Relaxed crystal structures

NaSO2 (P2/c), relaxed in r2SCAN+rVV10:
{"group": "P2/c", "cell": {"a": 6.387, "b": 6.296, "c": 6.567, "beta": 120.2}, "sites": [["Na", "4g", 0.2381, 0.149, 0.0197], ["S", "4g", 0.3049, 0.3538, 0.5684], ["O", "4g", 0.1781, 0.1935, 0.6425], ["O", "4g", 0.3802, 0.2423, 0.4116]]}

NaSbO3 (Fd-3m), relaxed in r2SCAN+rVV10:
{"group": "Fd-3m", "origin": 2, "cell": {"a": 10.236}, "sites": [["Sb", "16c", 0, 0, 0], ["Na", "16d", 0.5, 0.5, 0.5], ["O", "48f", 0.3268, 0.125, 0.125]]}

Na3Li7S5 (I4mm), relaxed in r2SCAN+rVV10:
{"group": "I4mm", "cell": {"a": 3.961, "c": 31.262}, "sites": [["S", "2a", 0, 0, 0], ["S", "2a", 0, 0, 0.6175], ["S", "2a", 0, 0, 0.2087], ["S", "2a", 0, 0, 0.7996], ["S", "2a", 0, 0, 0.409], ["Na", "2a", 0, 0, 0.0901], ["Na", "2a", 0, 0, 0.5286], ["Na", "2a", 0, 0, 0.8844], ["Li", "2a", 0, 0, 0.3283], ["Li", "4b", 0, 0.5, 0.164], ["Li", "4b", 0, 0.5, 0.2545], ["Li", "4b", 0, 0.5, 0.455]]}

Na3Li7S5 (Cm), relaxed in r2SCAN+rVV10:
{"group": "Im", "cell": {"a": 4.016, "b": 3.981, "c": 31.205, "beta": 93.09}, "sites": [["S", "2a", 0, 0, 0], ["S", "2a", 0.0503, 0, 0.6175], ["S", "2a", 0.088, 0, 0.2084], ["S", "2a", 0.1379, 0, 0.7994], ["S", "2a", 0.964, 0, 0.4099], ["Na", "2a", 0.0387, 0, 0.0903], ["Na", "2a", 0.0125, 0, 0.5286], ["Na", "2a", -0.067, 0, 0.8817], ["Li", "2a", 0.8694, 0, 0.3331], ["Li", "2a", 0.5694, 0, 0.1635], ["Li", "2a", 0.5697, 0, 0.6641], ["Li", "2a", 0.6021, 0, 0.2526], ["Li", "2a", 0.6157, 0, 0.7564], ["Li", "2a", 0.4817, 0, 0.4552], ["Li", "2a", 0.48, 0, 0.9552]]}

Na2Li4S3 (P4/nmm), relaxed in r2SCAN+rVV10:
{"group": "P4/nmm", "origin": 2, "cell": {"a": 3.996, "c": 18.643}, "sites": [["Li", "2a", 0.75, 0.25, 0], ["Li", "2b", 0.75, 0.25, 0.5], ["Li", "4f", 0.75, 0.25, 0.3483], ["S", "2c", 0.25, 0.25, 0.0755], ["S", "2c", 0.25, 0.25, 0.7282], ["S", "2c", 0.25, 0.25, 0.4238], ["Na", "2c", 0.25, 0.25, 0.225], ["Na", "2c", 0.25, 0.25, 0.8782]]}

NaYO2 (P3m1), relaxed in r2SCAN+rVV10:
{"group": "P3m1", "cell": {"a": 3.388, "c": 27.594}, "sites": [["Y", "1b", "1/3", "2/3", 0], ["Y", "1c", "2/3", "1/3", 0.1981], ["Y", "1a", 0, 0, 0.3961], ["Y", "1b", "1/3", "2/3", 0.5942], ["Y", "1c", "2/3", "1/3", 0.7922], ["Na", "1a", 0, 0, 0.0988], ["Na", "1b", "1/3", "2/3", 0.2969], ["Na", "1c", "2/3", "1/3", 0.4949], ["Na", "1a", 0, 0, 0.693], ["Na", "1b", "1/3", "2/3", 0.8929], ["O", "1a", 0, 0, 0.9569], ["O", "1c", "2/3", "1/3", 0.0427], ["O", "1b", "1/3", "2/3", 0.1558], ["O", "1a", 0, 0, 0.2408], ["O", "1c", "2/3", "1/3", 0.3539], ["O", "1b", "1/3", "2/3", 0.4389], ["O", "1a", 0, 0, 0.5519], ["O", "1c", "2/3", "1/3", 0.6369], ["O", "1b", "1/3", "2/3", 0.75], ["O", "1a", 0, 0, 0.835]]}

Na6(SO4)2S (Fm-3m), relaxed in r2SCAN+rVV10:
{"group": "Fm-3m", "cell": {"a": 9.864}, "sites": [["S", "4a", 0, 0, 0], ["S", "8c", 0.25, 0.25, 0.25], ["Na", "24e", 0.2584, 0, 0], ["O", "32f", 0.3371, 0.3371, 0.3371]]}

Na5La3O7 (I-4m2), relaxed in r2SCAN+rVV10:
{"group": "I-4m2", "cell": {"a": 4.84, "c": 20.552}, "sites": [["La", "2c", 0, 0.5, 0.25], ["La", "4e", 0, 0, 0.116], ["Na", "2d", 0, 0.5, 0.75], ["Na", "4e", 0, 0, 0.3632], ["Na", "4f", 0, 0.5, 0.0012], ["O", "2a", 0, 0, 0], ["O", "4e", 0, 0, 0.2392], ["O", "4f", 0, 0.5, 0.13], ["O", "4f", 0, 0.5, 0.8885]]}
